Relaxed structures: amorphous Ba0.8Sc0.2O1.1 on 4H-SiC

The learned potential PET-MAD made the insulator by melting and quenching. DFT then relaxed each cell, the stacks only partly.

A periodic stack with two interfaces, and hydrogen caps where the channel is cut (Ba32C120H24O56Sc8Si120), relaxed in r2SCAN:
360
Lattice="9.2284 5.328 0 -9.2284 5.328 0 0 0 58.1426" pbc="T T T"
Si -6.143 5.319 0.033
C -0.001 1.745 0.561
C 3.083 1.804 0.586
C -4.605 4.444 0.613
C -1.574 4.416 0.605
C 1.5 4.468 0.559
C 4.621 4.453 0.643
C 3.075 7.109 0.573
C 6.142 7.084 0.567
C 1.557 9.737 0.612
C -3.085 7.114 0.684
C 0.012 7.095 0.669
Si -1.527 7.993 0.652
C -1.51 9.778 0.708
Si 0.004 1.77 2.472
Si 3.072 1.788 2.491
Si -4.609 4.429 2.493
Si -1.546 4.423 2.485
Si 1.527 4.441 2.471
Si 4.608 4.448 2.507
Si 3.082 7.111 2.469
Si 6.142 7.103 2.47
Si 1.548 9.761 2.493
Si 7.696 4.463 2.591
Si -3.096 7.095 2.586
Si 0.024 7.092 2.575
C -1.538 0.888 3.142
C 1.538 0.888 3.142
C -6.152 3.552 3.142
C -3.076 3.552 3.142
C 0 3.552 3.142
C 3.076 3.552 3.142
C 6.152 3.552 3.142
C -4.614 6.216 3.142
C -1.538 6.216 3.142
C 1.538 6.216 3.142
C 4.614 6.216 3.142
C 0 8.88 3.142
Si -1.538 0.888 5.036
Si 1.538 0.888 5.036
Si -6.152 3.552 5.036
Si -3.076 3.552 5.036
Si 0 3.552 5.036
Si 3.076 3.552 5.036
Si 6.152 3.552 5.036
Si -4.614 6.216 5.036
Si -1.538 6.216 5.036
Si 1.538 6.216 5.036
Si 4.614 6.216 5.036
Si 0 8.88 5.036
C -3.076 1.776 5.666
C 0 1.776 5.666
C 3.076 1.776 5.666
C -7.69 4.44 5.666
C -4.614 4.44 5.666
C -1.538 4.44 5.666
C 1.538 4.44 5.666
C 4.614 4.44 5.666
C 7.69 4.44 5.666
C -3.076 7.104 5.666
C 0 7.104 5.666
C 3.076 7.104 5.666
Si -3.076 1.776 7.554
Si 0 1.776 7.554
Si 3.076 1.776 7.554
Si -7.69 4.44 7.554
Si -4.614 4.44 7.554
Si -1.538 4.44 7.554
Si 1.538 4.44 7.554
Si 4.614 4.44 7.554
Si 7.69 4.44 7.554
Si -3.076 7.104 7.554
Si 0 7.104 7.554
Si 3.076 7.104 7.554
C 0 0 8.178
C -4.614 2.664 8.178
C -1.538 2.664 8.178
C 1.538 2.664 8.178
C 4.614 2.664 8.178
C -6.152 5.328 8.178
C -3.076 5.328 8.178
C 0 5.328 8.178
C 3.076 5.328 8.178
C 6.152 5.328 8.178
C -1.538 7.992 8.178
C 1.538 7.992 8.178
Si 0 0 10.071
Si -4.614 2.664 10.071
Si -1.538 2.664 10.071
Si 1.538 2.664 10.071
Si 4.614 2.664 10.071
Si -6.152 5.328 10.071
Si -3.076 5.328 10.071
Si 0 5.328 10.071
Si 3.076 5.328 10.071
Si 6.152 5.328 10.071
Si -1.538 7.992 10.071
Si 1.538 7.992 10.071
C -3.076 1.776 10.702
C 0 1.776 10.702
C 3.076 1.776 10.702
C -7.69 4.44 10.702
C -4.614 4.44 10.702
C -1.538 4.44 10.702
C 1.538 4.44 10.702
C 4.614 4.44 10.702
C 7.69 4.44 10.702
C -3.076 7.104 10.702
C 0 7.104 10.702
C 3.076 7.104 10.702
H -3.076 1.776 11.772
H 0 1.776 11.772
H 3.076 1.776 11.772
H -7.69 4.44 11.772
H -4.614 4.44 11.772
H -1.538 4.44 11.772
H 1.538 4.44 11.772
H 4.614 4.44 11.772
H 7.69 4.44 11.772
H -3.076 7.104 11.772
H 0 7.104 11.772
H 3.076 7.104 11.772
H -3.076 1.776 15.632
H 0 1.776 15.632
H 3.076 1.776 15.632
H -7.69 4.44 15.632
H -4.614 4.44 15.632
H -1.538 4.44 15.632
H 1.538 4.44 15.632
H 4.614 4.44 15.632
H 7.69 4.44 15.632
H -3.076 7.104 15.632
H 0 7.104 15.632
H 3.076 7.104 15.632
C -3.076 1.776 16.702
C 0 1.776 16.702
C 3.076 1.776 16.702
C -7.69 4.44 16.702
C -4.614 4.44 16.702
C -1.538 4.44 16.702
C 1.538 4.44 16.702
C 4.614 4.44 16.702
C 7.69 4.44 16.702
C -3.076 7.104 16.702
C 0 7.104 16.702
C 3.076 7.104 16.702
Si 0 0 17.333
Si -4.614 2.664 17.333
Si -1.538 2.664 17.333
Si 1.538 2.664 17.333
Si 4.614 2.664 17.333
Si -6.152 5.328 17.333
Si -3.076 5.328 17.333
Si 0 5.328 17.333
Si 3.076 5.328 17.333
Si 6.152 5.328 17.333
Si -1.538 7.992 17.333
Si 1.538 7.992 17.333
C 0 0 19.227
C -4.614 2.664 19.227
C -1.538 2.664 19.227
C 1.538 2.664 19.227
C 4.614 2.664 19.227
C -6.152 5.328 19.227
C -3.076 5.328 19.227
C 0 5.328 19.227
C 3.076 5.328 19.227
C 6.152 5.328 19.227
C -1.538 7.992 19.227
C 1.538 7.992 19.227
Si -3.076 1.776 19.85
Si 0 1.776 19.85
Si 3.076 1.776 19.85
Si -7.69 4.44 19.85
Si -4.614 4.44 19.85
Si -1.538 4.44 19.85
Si 1.538 4.44 19.85
Si 4.614 4.44 19.85
Si 7.69 4.44 19.85
Si -3.076 7.104 19.85
Si 0 7.104 19.85
Si 3.076 7.104 19.85
C -3.076 1.776 21.738
C 0 1.776 21.738
C 3.076 1.776 21.738
C -7.69 4.44 21.738
C -4.614 4.44 21.738
C -1.538 4.44 21.738
C 1.538 4.44 21.738
C 4.614 4.44 21.738
C 7.69 4.44 21.738
C -3.076 7.104 21.738
C 0 7.104 21.738
C 3.076 7.104 21.738
Si -1.538 0.888 22.369
Si 1.538 0.888 22.369
Si -6.152 3.552 22.369
Si -3.076 3.552 22.369
Si 0 3.552 22.369
Si 3.076 3.552 22.369
Si 6.152 3.552 22.369
Si -4.614 6.216 22.369
Si -1.538 6.216 22.369
Si 1.538 6.216 22.369
Si 4.614 6.216 22.369
Si 0 8.88 22.369
C -1.538 0.888 24.262
C 1.538 0.888 24.262
C -6.152 3.552 24.262
C -3.076 3.552 24.262
C 0 3.552 24.262
C 3.076 3.552 24.262
C 6.152 3.552 24.262
C -4.614 6.216 24.262
C -1.538 6.216 24.262
C 1.538 6.216 24.262
C 4.614 6.216 24.262
C 0 8.88 24.262
Si -7.696 4.445 24.794
Si 3.087 7.084 24.848
Si -0.017 1.774 24.937
Si 3.085 1.788 24.855
Si -4.59 4.438 24.857
Si -1.537 4.434 24.939
Si 1.527 4.425 24.922
Si 4.617 4.434 24.925
Si 7.676 4.455 24.936
Si -3.074 7.11 24.912
Si -0.013 7.1 24.861
Si -3.082 1.782 24.953
C -7.669 4.433 26.712
C 3.076 7.066 26.741
C -0.014 1.742 26.823
C -4.577 4.443 26.76
C -1.547 4.437 26.824
C 1.514 4.406 26.796
C 4.6 4.427 26.807
C 7.676 4.468 26.833
C -6.136 7.108 26.766
C -3.074 7.109 26.78
C -0.026 7.126 26.78
C -3.123 1.807 26.855
Si -6.108 5.327 26.971
Si 1.551 7.961 26.961
Si 3.036 5.287 27.44
Si 1.522 2.614 27.46
Si -1.552 2.66 27.541
Si -0.011 5.32 27.456
Si -3.05 5.361 27.494
Si 6.106 5.364 27.503
Si -4.585 7.982 27.459
Si -1.587 8.029 27.463
Si 4.536 8.022 27.497
Si 0.021 10.622 27.474
O 1.693 2.399 29.028
O 3.009 5.34 29.041
O 0.004 5.524 29.03
O 4.143 8.254 29.027
O 0.356 10.319 29.03
O -1.524 2.631 29.147
O -3.171 5.45 29.097
O 5.983 5.38 29.122
O -4.581 7.941 29.105
O -1.611 7.999 29.069
Sc 4.43 4.389 30.168
Ba 0.7 7.739 30.208
Ba -6.46 5.67 30.375
Sc -2.923 7.095 30.487
Ba 0.722 3.888 30.725
Ba 7.958 5.906 30.795
Ba -3.535 3.471 30.946
O 5.837 3.581 31.506
O 3.206 4.41 31.676
O -4.053 6.007 31.736
O -1.28 7.265 31.974
O 2.104 8.849 31.955
O 1.382 1.505 32.172
O -1.338 2.673 32.348
Ba 2.724 6.481 33.044
Sc -2.254 8.612 33.091
Ba 3.742 2.458 33.216
O -4.076 2.366 33.353
O 0.728 4.643 33.537
Sc 0.338 2.709 33.592
O 7.717 5.078 33.552
Ba -1.829 5.221 33.739
Ba -8.128 4.825 33.826
Sc -2.428 1.571 34.145
O -3.156 7.67 34.624
O 1.797 2.086 34.943
O -1.105 2.839 35.01
Ba -5.049 3.222 35.456
O 2.697 6.629 35.633
O 5.991 6.668 35.966
Ba 1.217 4.655 36.136
O -7.77 4.747 36.328
O -1.816 5.59 36.466
Sc -3.356 6.84 36.533
Sc 2.098 1.384 36.785
O -5.041 5.799 37.033
Ba 8.289 4.917 37.273
Ba -1.861 3.055 37.455
O 2.906 3.147 37.488
Ba 4.622 5.047 37.51
O 0.349 1.727 37.825
O -2.805 7.985 38.028
Ba 2.324 8.603 38.262
Ba -0.605 6.542 38.69
O 2.561 6.207 38.976
O 6.512 6.17 39.228
O 0.069 8.961 39.428
O -0.714 4.344 39.639
Ba -5.01 6.317 39.715
Ba 2.006 3.808 39.794
O -5.556 3.883 40.305
Ba -0.614 1.839 40.447
Ba 6.802 3.934 40.584
O 4.356 4.151 40.611
O 1.988 1.288 40.737
Ba 4.434 6.742 40.681
Ba 1.36 9.783 41.581
O 8.244 5.321 42.083
Ba 0.676 1.176 48.221
O 0.564 2.278 50.007
Ba -1.486 2.961 51.481
Ba 4.649 6.647 51.652
Ba 2.285 2.969 52.051
O 6.996 6.451 52.784
O 3.317 5.093 52.87
O -4.646 3.085 53.199
O 0.017 3.583 53.156
O -6.62 6.674 53.924
Ba -0.227 1.339 54.692
Ba -6.54 3.803 54.723
Ba -2.745 4.024 54.831
Ba 1.351 5.115 54.869
Ba 5.01 6.005 54.894
Sc -6.042 7.157 55.702
Ba -1.571 8.086 55.9
O -1.552 2.602 56.436
O 1.542 2.696 56.438
O -4.62 2.773 56.405
O 1.345 7.834 56.434
O 3.189 5.275 56.483
O -6.155 5.394 56.541
O -3.128 5.643 56.52
O -0.359 5.575 56.504
O -4.442 8.045 56.498
O -0.032 10.296 56.489
O 6.42 4.998 56.56
Si -4.619 2.678 58.036
Si 1.535 7.965 58.041
Si -1.552 2.635 58.057
Si 1.506 2.689 58.099
Si 4.648 2.721 58.135
Si -3.088 5.349 58.103
Si -0.098 5.34 58.082
Si 3.09 5.331 58.088
Si 6.179 5.285 58.131
Si 0.037 10.59 58.078

A periodic stack with two interfaces, and hydrogen caps where the channel is cut (Ba32C120H24O56Sc8Si120), relaxed in r2SCAN:
360
Lattice="9.2284 5.328 0 -9.2284 5.328 0 0 0 49.9855" pbc="T T T"
Si -3.08 5.31 0.429
C -0.021 1.761 0.542
C 4.617 4.41 0.521
Si 1.571 7.991 0.48
C -3.075 1.78 0.584
C -1.52 4.44 0.629
C 1.519 4.425 0.583
C 7.683 4.451 0.596
C -6.165 7.079 0.59
C -3.066 7.106 0.618
C -0.004 7.122 0.646
C 3.103 7.075 0.625
C -7.688 4.447 0.669
C -4.618 4.418 0.655
Si 4.61 4.43 2.442
Si -0.012 1.768 2.451
Si 3.071 1.778 2.473
Si -1.526 4.425 2.543
Si 1.539 4.43 2.471
Si 7.686 4.45 2.476
Si -3.079 7.119 2.54
Si 3.094 7.086 2.542
Si 6.159 7.099 2.465
Si -4.617 4.433 2.552
Si -7.697 4.458 2.559
Si -0.006 7.106 2.556
C -1.538 0.888 3.142
C 1.538 0.888 3.142
C -6.152 3.552 3.142
C -3.076 3.552 3.142
C 0 3.552 3.142
C 3.076 3.552 3.142
C 6.152 3.552 3.142
C -4.614 6.216 3.142
C -1.538 6.216 3.142
C 1.538 6.216 3.142
C 4.614 6.216 3.142
C 0 8.88 3.142
Si -1.538 0.888 5.036
Si 1.538 0.888 5.036
Si -6.152 3.552 5.036
Si -3.076 3.552 5.036
Si 0 3.552 5.036
Si 3.076 3.552 5.036
Si 6.152 3.552 5.036
Si -4.614 6.216 5.036
Si -1.538 6.216 5.036
Si 1.538 6.216 5.036
Si 4.614 6.216 5.036
Si 0 8.88 5.036
C -3.076 1.776 5.666
C 0 1.776 5.666
C 3.076 1.776 5.666
C -7.69 4.44 5.666
C -4.614 4.44 5.666
C -1.538 4.44 5.666
C 1.538 4.44 5.666
C 4.614 4.44 5.666
C 7.69 4.44 5.666
C -3.076 7.104 5.666
C 0 7.104 5.666
C 3.076 7.104 5.666
Si -3.076 1.776 7.554
Si 0 1.776 7.554
Si 3.076 1.776 7.554
Si -7.69 4.44 7.554
Si -4.614 4.44 7.554
Si -1.538 4.44 7.554
Si 1.538 4.44 7.554
Si 4.614 4.44 7.554
Si 7.69 4.44 7.554
Si -3.076 7.104 7.554
Si 0 7.104 7.554
Si 3.076 7.104 7.554
C 0 0 8.178
C -4.614 2.664 8.178
C -1.538 2.664 8.178
C 1.538 2.664 8.178
C 4.614 2.664 8.178
C -6.152 5.328 8.178
C -3.076 5.328 8.178
C 0 5.328 8.178
C 3.076 5.328 8.178
C 6.152 5.328 8.178
C -1.538 7.992 8.178
C 1.538 7.992 8.178
Si 0 0 10.071
Si -4.614 2.664 10.071
Si -1.538 2.664 10.071
Si 1.538 2.664 10.071
Si 4.614 2.664 10.071
Si -6.152 5.328 10.071
Si -3.076 5.328 10.071
Si 0 5.328 10.071
Si 3.076 5.328 10.071
Si 6.152 5.328 10.071
Si -1.538 7.992 10.071
Si 1.538 7.992 10.071
C -3.076 1.776 10.702
C 0 1.776 10.702
C 3.076 1.776 10.702
C -7.69 4.44 10.702
C -4.614 4.44 10.702
C -1.538 4.44 10.702
C 1.538 4.44 10.702
C 4.614 4.44 10.702
C 7.69 4.44 10.702
C -3.076 7.104 10.702
C 0 7.104 10.702
C 3.076 7.104 10.702
H -3.076 1.776 11.772
H 0 1.776 11.772
H 3.076 1.776 11.772
H -7.69 4.44 11.772
H -4.614 4.44 11.772
H -1.538 4.44 11.772
H 1.538 4.44 11.772
H 4.614 4.44 11.772
H 7.69 4.44 11.772
H -3.076 7.104 11.772
H 0 7.104 11.772
H 3.076 7.104 11.772
H -3.076 1.776 15.632
H 0 1.776 15.632
H 3.076 1.776 15.632
H -7.69 4.44 15.632
H -4.614 4.44 15.632
H -1.538 4.44 15.632
H 1.538 4.44 15.632
H 4.614 4.44 15.632
H 7.69 4.44 15.632
H -3.076 7.104 15.632
H 0 7.104 15.632
H 3.076 7.104 15.632
C -3.076 1.776 16.702
C 0 1.776 16.702
C 3.076 1.776 16.702
C -7.69 4.44 16.702
C -4.614 4.44 16.702
C -1.538 4.44 16.702
C 1.538 4.44 16.702
C 4.614 4.44 16.702
C 7.69 4.44 16.702
C -3.076 7.104 16.702
C 0 7.104 16.702
C 3.076 7.104 16.702
Si 0 0 17.333
Si -4.614 2.664 17.333
Si -1.538 2.664 17.333
Si 1.538 2.664 17.333
Si 4.614 2.664 17.333
Si -6.152 5.328 17.333
Si -3.076 5.328 17.333
Si 0 5.328 17.333
Si 3.076 5.328 17.333
Si 6.152 5.328 17.333
Si -1.538 7.992 17.333
Si 1.538 7.992 17.333
C 0 0 19.227
C -4.614 2.664 19.227
C -1.538 2.664 19.227
C 1.538 2.664 19.227
C 4.614 2.664 19.227
C -6.152 5.328 19.227
C -3.076 5.328 19.227
C 0 5.328 19.227
C 3.076 5.328 19.227
C 6.152 5.328 19.227
C -1.538 7.992 19.227
C 1.538 7.992 19.227
Si -3.076 1.776 19.85
Si 0 1.776 19.85
Si 3.076 1.776 19.85
Si -7.69 4.44 19.85
Si -4.614 4.44 19.85
Si -1.538 4.44 19.85
Si 1.538 4.44 19.85
Si 4.614 4.44 19.85
Si 7.69 4.44 19.85
Si -3.076 7.104 19.85
Si 0 7.104 19.85
Si 3.076 7.104 19.85
C -3.076 1.776 21.738
C 0 1.776 21.738
C 3.076 1.776 21.738
C -7.69 4.44 21.738
C -4.614 4.44 21.738
C -1.538 4.44 21.738
C 1.538 4.44 21.738
C 4.614 4.44 21.738
C 7.69 4.44 21.738
C -3.076 7.104 21.738
C 0 7.104 21.738
C 3.076 7.104 21.738
Si -1.538 0.888 22.368
Si 1.538 0.888 22.368
Si -6.152 3.552 22.368
Si -3.076 3.552 22.368
Si 0 3.552 22.368
Si 3.076 3.552 22.368
Si 6.152 3.552 22.368
Si -4.614 6.216 22.368
Si -1.538 6.216 22.368
Si 1.538 6.216 22.368
Si 4.614 6.216 22.368
Si 0 8.88 22.368
C -1.538 0.888 24.262
C 1.538 0.888 24.262
C -6.152 3.552 24.262
C -3.076 3.552 24.262
C 0 3.552 24.262
C 3.076 3.552 24.262
C 6.152 3.552 24.262
C -4.614 6.216 24.262
C -1.538 6.216 24.262
C 1.538 6.216 24.262
C 4.614 6.216 24.262
C 0 8.88 24.262
Si 0.001 1.788 24.84
Si -7.678 4.435 24.85
Si 3.084 1.787 24.905
Si -4.617 4.444 24.896
Si -1.543 4.437 24.908
Si 1.538 4.439 24.93
Si 4.608 4.443 24.912
Si 7.677 4.434 24.874
Si -3.074 7.101 24.919
Si 0 7.088 24.931
Si 3.067 7.1 24.905
Si 6.142 7.104 24.901
C -0.005 1.783 26.751
C 3.08 1.799 26.787
C -7.68 4.448 26.759
C -4.643 4.447 26.769
C -1.558 4.416 26.79
C 1.517 4.424 26.831
C 4.6 4.447 26.792
C 7.663 4.44 26.839
C -3.077 7.111 26.82
C -0.006 7.082 26.825
C 3.044 7.112 26.779
C 6.131 7.101 26.782
Si 0 10.654 26.988
Si -1.551 2.63 27.397
Si 1.534 2.646 27.45
Si 4.619 2.69 27.448
Si -3.098 5.321 27.397
Si 3.056 5.341 27.448
Si -6.149 5.367 27.425
Si 4.571 7.992 27.384
Si -0.036 5.288 27.51
Si 6.086 5.353 27.487
Si -1.522 7.958 27.499
Si 1.516 8.002 27.459
O -1.498 2.497 29.042
O -4.618 2.708 29.019
O -3.129 5.235 29.035
O -6.194 5.475 29.042
O 1.436 2.43 29.068
O 4.599 2.731 29.108
O -0.119 5.174 29.121
O 6.044 5.345 29.11
O 3.095 5.411 29.054
O -1.495 8.037 29.106
O 1.512 8.216 29.051
Sc -3.032 3.455 29.872
Sc 3.082 1.946 30.171
Ba 8.336 4.896 30.33
Sc 4.473 4.902 30.52
Ba 1.312 6.356 30.728
Ba -6.107 3.784 30.883
Ba -2.84 6.996 30.906
Ba 0.07 3.304 31.138
O 2.893 3.647 31.219
O -3.159 3.693 31.784
O 6.002 4.302 31.879
O -5.755 6.198 31.882
O 3.85 6.36 31.866
O 0.762 8.775 32.245
O -0.721 1.169 32.434
Ba 6.083 6.784 33.054
O 0.717 4.896 33.253
O -2.128 6.613 33.444
Ba 3.329 3.981 33.62
Ba -7.775 6.001 33.616
Ba -1.056 8.882 33.903
Ba -4.27 5.509 34.078
Ba 2.112 7.29 34.137
Sc -0.861 5.391 34.381
O 1.42 9.536 35.339
O -5.913 7.167 35.43
O -2.271 4.405 35.478
O -0.142 6.78 35.573
O 3.507 5.804 35.682
Ba 3.516 3.716 37.29
Ba -2.608 2.874 37.418
Ba -7.291 5.667 37.391
Ba -2.026 6.606 37.429
Ba 1.7 7.131 37.504
O -0.61 1.691 38.343
O -3.565 8.417 38.406
O -6.029 3.718 38.527
O -1.591 4.532 39.038
O 1.213 5.144 39.131
O -0.435 7.706 39.243
Sc 0.34 3.225 39.347
O 2.243 2.449 39.403
Ba 7.319 4.51 39.68
Sc -0.457 6.035 40.389
Ba -4.494 7.018 40.524
Ba 2.558 8.568 40.791
Ba -2.872 3.433 41.267
O -0.009 3.508 41.343
Ba 2.641 4.695 41.251
O -2.126 6.088 41.62
O 7.306 6.253 41.746
O 5.35 3.922 41.814
O 0.879 6.457 41.844
O 4.193 6.862 41.954
O -5.596 5.192 42.077
Ba 0.445 1.359 42.607
Sc 5.684 5.689 42.717
Ba -0.765 4.746 43.655
Ba -2.414 7.972 43.691
O -3.194 3.895 43.947
Sc -4.777 5.074 43.906
Ba 1.852 7.465 43.959
O 6.27 5.236 44.611
O 0.405 2.502 44.761
O -4.195 6.715 44.981
O -6.112 4.172 45.079
O -0.475 6.819 45.346
O 2.942 5.938 45.359
Ba 4.814 7.678 45.984
Ba -1.118 1.107 46.622
Ba 4.747 4.291 46.621
Ba 1.173 4.449 46.593
Ba -6.489 6.43 46.551
Ba -2.526 6.035 47.135
Ba 0.855 7.996 47.362
O 6.243 5.416 48.243
O 1.545 2.609 48.267
O -4.692 2.715 48.327
O -1.604 2.913 48.255
O 2.974 5.375 48.278
O -4.531 7.652 48.273
O -1.511 7.973 48.332
O 0.157 10.423 48.293
O -6.152 5.034 48.386
O -0.126 5.583 48.363
Si 1.524 2.636 49.878
Si -4.595 2.652 49.899
Si -1.564 2.678 49.852
Si -6.147 5.295 49.95
Si 3.054 5.293 49.875
Si 6.161 5.347 49.855
Si -4.637 7.924 49.871
Si -1.542 8.037 49.937
Si 0.002 10.625 49.893
Si 0.007 5.35 49.951
